Relaxed surfaces of La4IrTe3 (Cmmm)

Miller indices refer to the conventional cell with roughly a = 9.2 Å, b = 12.8 Å, c = 4.4 Å. A slab's termination, or an adsorbate's site, needn't be the most stable one. Unless it was free, the lattice is the bulk crystal's, which may come from another functional.

A (201) slab (4 Ir, 16 La and 12 Te atoms), relaxed in r2SCAN+rVV10:
32
Lattice="9.031 0 0 0.1013 9.0305 0 0 0 25.5338" pbc="T T F"
Te 5.584 1.052 7.752
Te 1.115 5.572 7.752
Te 1.044 1.032 8.018
La 7.535 3.657 8.008
La 3.742 7.494 8.008
La 7.832 7.745 8.137
Ir 5.682 5.619 8.171
La 3.376 3.339 8.492
La 5.58 5.518 11
Te 8 3.444 11.149
Te 3.534 7.961 11.149
La 5.593 1.306 11.151
Ir 3.463 3.425 11.193
La 1.369 5.578 11.151
Te 8.047 7.958 11.244
La 1.371 1.355 11.484
La 3.442 3.404 14.05
Ir 1.35 1.335 14.341
Te 5.898 5.832 14.29
Te 5.844 1.315 14.385
La 8.251 3.453 14.383
Te 1.381 5.829 14.385
La 3.546 8.212 14.383
La 8.366 8.272 14.533
La 1.437 1.421 17.042
La 6.113 6.045 17.397
Ir 8.263 8.171 17.363
La 6.309 1.102 17.526
Te 3.769 3.727 17.515
La 1.173 6.296 17.526
Te 8.261 3.707 17.782
Te 3.799 8.218 17.782

A (010) slab (2 Ir, 8 La and 6 Te atoms), relaxed in r2SCAN+rVV10 with the first 8 atoms held:
16
Lattice="4.4162 0 0 0 9.324 0 0 0 25.5884" pbc="T T F"
Te 2.208 0 11.418
La 0 2.531 11.418
Ir 2.208 4.662 11.418
La 0 6.793 11.418
La 2.208 4.662 14.17
Te 0 2.331 14.593
Te 0 6.993 14.593
La 2.208 0 15.017
Te 0 2.309 8.054
Te 0 7.014 8.054
La 2.208 0 8.34
La 2.208 4.662 8.787
Ir 2.208 0 17.662
Te 2.208 4.662 17.689
La 0 2.019 17.771
La 0 7.305 17.771

A (150) slab (10 Ir, 40 La and 30 Te atoms), relaxed in r2SCAN+rVV10:
80
Lattice="8.8325 0 0 0 24.1593 0 0 0 27.8934" pbc="T T F"
Te 4.415 11.927 7.674
Te 6.599 23.592 7.916
La 4.647 21.143 8.57
La 8.56 21.159 8.567
Te 4.432 7.436 8.833
Te 8.824 7.486 8.799
La 2.286 9.936 8.903
La 6.555 9.951 8.904
Ir 6.619 19.432 9.225
Ir 2.209 19.552 9.303
La 2.196 5.346 9.743
La 4.467 17.591 9.713
La 8.81 17.621 9.693
La 6.641 5.341 9.812
Te 0.017 3.06 10.01
Te 4.4 3.077 10.028
Te 2.183 15.248 10.415
Te 6.664 15.236 10.458
La 4.413 12.784 10.747
La 6.62 0.837 10.851
La 0.011 12.702 10.942
La 2.208 0.985 11.253
Ir 2.254 10.687 11.438
Ir 6.584 10.693 11.44
Te 0.021 22.726 11.413
Te 4.387 22.73 11.414
La 2.213 20.385 11.788
La 8.828 8.787 11.886
La 4.423 8.622 11.954
La 6.614 20.45 12.044
Te 2.192 6.136 12.72
Te 6.641 6.155 12.793
Te 4.416 18.247 12.831
Te 0 18.265 12.802
La 4.427 3.517 13.413
La 8.822 3.508 13.411
La 2.185 16.068 13.716
La 6.651 16.069 13.726
Ir 6.624 1.65 13.915
Te 4.418 13.763 13.91
Ir 2.207 1.688 13.978
Te 0.001 13.734 13.984
La 2.234 11.428 14.167
La 6.602 11.429 14.178
La 0.011 23.98 14.481
La 4.405 23.989 14.483
Te 4.416 9.233 15.091
Te 0 9.251 15.062
Te 2.225 21.342 15.101
Te 6.608 21.361 15.173
La 2.198 7.047 15.849
La 0.007 18.875 15.94
La 4.412 18.71 16.007
La 6.629 7.112 16.105
Te 4.438 4.772 16.481
Te 8.804 4.767 16.48
Ir 2.167 16.804 16.453
Ir 6.67 16.81 16.456
La 6.625 2.353 16.641
La 2.204 2.501 17.043
La 4.428 14.795 16.951
La 8.829 14.713 17.147
Te 2.248 12.261 17.435
Te 6.599 12.25 17.478
Te 4.434 0.279 17.884
Te 8.816 0.261 17.865
La 2.225 22.156 18.081
La 0.05 9.906 18.181
La 4.394 9.876 18.2
La 6.612 22.151 18.151
Ir 6.625 7.945 18.59
Ir 2.202 8.065 18.669
La 2.139 17.547 18.989
La 6.702 17.562 18.99
Te 4.408 20.011 19.095
Te 0.016 20.061 19.06
La 4.143 6.338 19.327
La 0.231 6.354 19.323
Te 2.183 3.906 19.977
Te 8.831 15.571 20.219

A (110) slab (4 Ir, 16 La and 12 Te atoms), relaxed in r2SCAN+rVV10:
32
Lattice="7.8776 0 0 0 8.8325 0 0 0 30.6718" pbc="T T F"
Te 3.73 4.548 7.818
Te 7.66 1.996 8.03
La 2.452 2.322 9.593
La 6.076 4.078 9.933
La 6.164 0.181 10.119
La 3.027 6.6 10.053
Te 1.138 0.004 11.519
Te 1.081 4.466 11.499
Ir 4.988 2.184 11.614
Ir 5.091 6.608 11.619
La 3.864 0.13 13.21
La 3.861 4.347 13.222
La 7.362 6.643 13.233
La 7.549 2.231 13.392
Te 6.3 0.024 15.335
Te 6.296 4.44 15.337
Te 2.336 6.642 15.285
Te 2.383 2.226 15.387
La 5.048 6.647 17.28
La 5.235 2.227 17.439
La 0.858 8.763 17.45
La 0.855 4.547 17.461
Ir 7.506 2.191 19.053
Ir 7.608 6.601 19.058
Te 3.638 0.05 19.173
Te 3.581 4.421 19.152
La 1.693 2.184 20.619
La 6.433 4.598 20.553
La 6.521 8.494 20.739
La 2.267 6.738 21.079
Te 4.937 6.412 22.642
Te 0.989 0.131 22.854

A (311) slab (5 Ir, 20 La and 15 Te atoms), relaxed in r2SCAN+rVV10 with the first 14 atoms held:
40
Lattice="9.031 0 0 -2.2609 11.6171 0 0 0 28.1012" pbc="T T F"
La 5.565 3.699 12.021
La 1.45 3.928 12.098
Te 3.436 1.469 12.804
Te 7.951 1.469 12.804
La 3.16 10.626 13.511
La -0.954 10.856 13.588
Ir 1.225 8.746 14.051
Te 5.741 8.746 14.051
La 3.405 6.636 14.513
La -0.709 6.865 14.591
Te 1.276 4.406 15.297
Te 5.792 4.406 15.297
La 3.261 1.947 16.003
La 8.178 2.176 16.08
Te 5.556 7.019 7.75
La 7.24 4.466 8.495
Te 1.015 2.854 8.808
La 3.499 4.954 8.931
Ir 5.525 2.759 9.294
La 3.531 0.907 9.684
La 7.754 0.776 9.792
Te 3.319 10.126 10.145
Te -1.176 10.174 10.286
La 5.403 7.771 10.88
La 1.206 8.026 11.305
Te -1.104 5.802 11.425
Ir 3.389 5.858 11.579
Te 5.828 0.063 16.522
Ir -0.95 11.589 16.488
La 1.273 9.532 17.104
La 6.047 9.657 17.069
Te 3.681 7.264 17.819
Te -0.908 7.366 17.969
La 6.063 4.993 18.317
La 1.109 4.919 18.423
Ir 8.136 3.015 18.794
La 1.333 0.839 19.087
Te 3.659 3.093 19.173
La 6.137 1.158 19.499
Te 1.619 10.691 20.127

A (221) slab (4 Ir, 16 La and 12 Te atoms), relaxed in r2SCAN+rVV10 with the first 16 atoms held:
32
Lattice="7.8776 0 0 2.3596 11.5975 0 0 0 25.9708" pbc="T T F"
La 2.901 3.062 10.682
Te 3.939 0 10.873
Te 1.18 5.799 10.873
La 7.337 8.536 11.064
La 6.38 4.686 12.181
Te 7.878 1.682 12.304
Ir 5.119 7.48 12.304
La 3.858 10.275 12.427
La 2.901 6.425 13.544
Te 3.939 3.363 13.735
Te 9.057 9.162 13.735
La 4.977 0.302 13.926
La 6.38 8.049 15.043
Te 7.878 5.045 15.166
Ir 5.119 10.844 15.166
La 1.498 2.041 15.289
Te 1.191 2.351 7.825
Te 6.26 8.219 7.858
La 4.799 11.025 8.24
La 7.181 5.042 8.307
Te 2.234 9.852 9.47
La 6.549 1.368 9.553
Ir 5.258 4.069 9.586
La 4.008 6.947 9.79
La 2.721 9.735 16.385
La 4.978 3.704 16.668
Te 4 6.768 16.769
Te 6.733 0.984 16.854
La 6.285 11.309 17.564
Ir 2.749 2.871 17.754
La 1.555 5.223 17.844
Te 8.042 8.403 17.945

A (151) slab (5 Ir, 20 La and 15 Te atoms), relaxed in r2SCAN+rVV10 with the first 16 atoms held:
40
Lattice="10.3169 0 0 0.4324 11.8272 0 0 0 27.4257" pbc="T T F"
La 1.378 8.212 11.927
Ir 3.268 3.367 12.106
Te 8.643 9.281 12.106
La 5.591 10.35 12.284
La 0.397 4.281 12.687
Te 7.481 5.051 13.177
Te 2.539 10.964 13.177
La 4.248 5.82 13.667
La 9.804 11.579 14.07
Te 6.32 0.821 14.249
Ir 1.378 6.734 14.249
La 3.268 1.89 14.427
La 8.824 7.648 14.83
Te 0.216 2.504 15.32
Te 5.591 8.418 15.32
La 2.358 9.187 15.81
Ir 7.36 8.826 8.151
La 4.795 9.981 8.591
Te 1.419 10.146 9.057
La 8.441 10.957 9.377
Te 0.288 5.87 9.848
La 3.249 4.727 9.941
Ir 5.1 0.201 9.998
La 7.612 7.117 10.017
La 2.277 0.898 10.567
Te 4.469 7.594 10.88
Te 9.34 1.585 11.188
La 6.12 2.41 11.49
La 7.451 3.371 15.791
Ir 9.804 10.105 16.446
Te 4.467 4.21 16.549
La 1.395 5.353 16.472
La 6.884 10.853 16.983
Te 3.33 0.057 17.24
Te 8.583 5.719 17.623
La 0.275 0.443 17.7
La 5.542 6.867 18.045
La 9.719 8.539 18.603
Te 2.498 7.532 18.672
Te 6.808 9.218 19.698

A (150) slab (5 Ir, 20 La and 15 Te atoms), relaxed in r2SCAN+rVV10 with the first 14 atoms held:
40
Lattice="4.4162 0 0 0 24.1593 0 0 0 27.2281" pbc="T T F"
Ir 2.208 10.665 11.496
Te 0 22.745 11.496
La 2.208 20.384 11.7
La 0 8.609 12.056
Te 2.208 6.167 12.721
Te 0 18.247 12.721
La 0 3.725 13.387
La 2.208 16.109 13.743
Ir 2.208 1.669 13.947
Te 0 13.749 13.947
La 2.208 11.388 14.151
La 0 23.773 14.507
Te 0 9.251 15.172
Te 2.208 21.33 15.172
Te 0 11.931 7.773
Te 2.208 23.751 8.131
La 0 21.549 8.507
Te 0 7.482 8.892
La 2.208 10.015 8.914
Ir 2.208 19.573 9.192
La 0 17.651 9.609
La 2.208 5.329 9.738
Te 0 3.104 10.098
Te 2.208 15.333 10.437
La 0 12.768 10.778
La 2.208 0.948 11.148
La 2.208 7.057 16.04
La 0 18.802 15.97
La 2.208 2.288 16.484
Ir 2.208 16.821 16.471
Te 0 4.706 16.632
La 0 14.775 16.98
Te 2.208 12.324 17.527
Te 0 0.274 17.828
La 2.208 22.143 18.141
La 0 9.97 18.241
Ir 2.208 8.05 18.701
La 2.208 17.619 18.958
Te 0 20.065 19.151
La 0 6.599 19.396

A (311) slab (10 Ir, 40 La and 30 Te atoms), relaxed in r2SCAN+rVV10:
80
Lattice="9.031 0 0 -4.5218 23.2343 0 0 0 28.1012" pbc="T T F"
Te 1.183 21.636 7.79
Te -3.45 21.432 8.058
La 3.236 19.434 8.517
La 5.019 7.493 8.58
Te 7.84 5.906 8.81
Te -3.323 17.303 8.867
La -0.99 19.658 8.965
La 1.252 8.036 9.154
Ir 3.3 5.827 9.325
Ir 1.241 17.317 9.272
La 1.336 3.931 9.711
La -0.836 15.487 9.709
La 3.176 15.552 9.717
La 5.597 3.842 9.859
Te 1.21 13.062 10.08
Te 3.455 1.555 10.182
Te 5.738 13.177 10.286
Te 8.008 1.654 10.381
La 1.196 22.567 10.788
La 3.408 10.905 10.97
La -3.106 22.459 11.092
Te 5.785 8.799 11.448
La -0.887 10.993 11.442
Ir -1 20.414 11.585
Te 3.49 20.396 11.556
Ir 1.243 8.847 11.659
La 3.311 6.781 12.05
La 1.036 18.403 12.004
La -0.869 6.761 12.109
La -3.143 18.298 12.091
Te 1.28 4.428 12.849
Te -0.969 16.041 12.812
Te 3.514 16.052 12.808
Te 5.762 4.471 12.895
La 3.225 1.918 13.502
La 1.17 13.732 13.468
La 5.957 13.781 13.685
La 8.165 2.232 13.779
Ir 1.327 0.066 14.051
Te 5.842 0.066 14.051
Ir -0.934 11.683 14.051
Te 3.581 11.683 14.051
La -1.002 21.134 14.322
La 1.205 9.585 14.416
La 5.993 9.634 14.633
La 3.938 21.449 14.599
Te 1.401 18.896 15.206
Te -0.899 7.326 15.29
Te 3.649 7.314 15.293
Te -3.148 18.939 15.253
La 1.275 5.069 16.011
La -1 16.606 15.992
La 6.127 4.964 16.097
La 3.851 16.586 16.051
Ir 5.92 14.519 16.442
Te 3.673 2.971 16.545
Ir 8.163 2.953 16.516
La -0.981 12.374 16.659
Te 1.378 14.568 16.653
La 1.238 0.907 17.009
La 3.755 12.462 17.132
La 5.967 0.8 17.313
Te -0.845 21.713 17.72
Te 1.424 10.189 17.815
Te 3.707 21.812 17.919
Te 5.953 10.304 18.021
La 1.566 19.525 18.243
La 3.987 7.815 18.384
La -1.032 7.88 18.393
La -3.204 19.435 18.39
Ir 5.922 6.049 18.829
Ir 3.862 17.539 18.777
La 5.911 15.33 18.947
La 8.152 3.708 19.136
Te 1.454 6.064 19.235
Te -0.677 17.461 19.291
La 2.144 15.874 19.522
La 3.927 3.933 19.585
Te 1.582 1.934 20.044
Te 5.98 1.731 20.311

A (041) slab (4 Ir, 16 La and 12 Te atoms), relaxed in r2SCAN+rVV10 with the first 12 atoms held:
32
Lattice="9.324 0 0 -4.662 10.8782 0 0 0 25.6079" pbc="T T F"
La 2.531 3.586 11.687
La 6.793 3.586 11.687
Te -2.331 9.025 11.687
Te 2.331 9.025 11.687
La 4.662 0.187 12.632
Te 0 5.379 12.976
Ir 4.662 5.379 12.976
La 4.662 10.571 13.32
Te 2.331 1.732 14.265
Te 6.993 1.732 14.265
La -2.531 7.171 14.265
La 2.531 7.171 14.265
Te 4.662 8.946 7.92
La 4.662 3.429 8.371
Te -2.289 5.384 8.984
Te 2.289 5.384 8.984
La -2.483 10.868 9.107
La 2.483 10.868 9.107
Ir 0 10.22 9.448
La 0 7.412 10.05
Ir 4.662 1.903 10.345
La 4.662 7.025 10.602
Te 0 1.743 10.668
La 4.662 3.886 15.087
Te 0 9.133 15.401
La 0 3.539 15.583
Ir 4.662 8.795 15.63
La -2.68 10.418 16.628
La 2.68 10.418 16.628
Te 2.29 5.167 16.997
Te 7.034 5.167 16.997
La 4.662 7.011 17.783
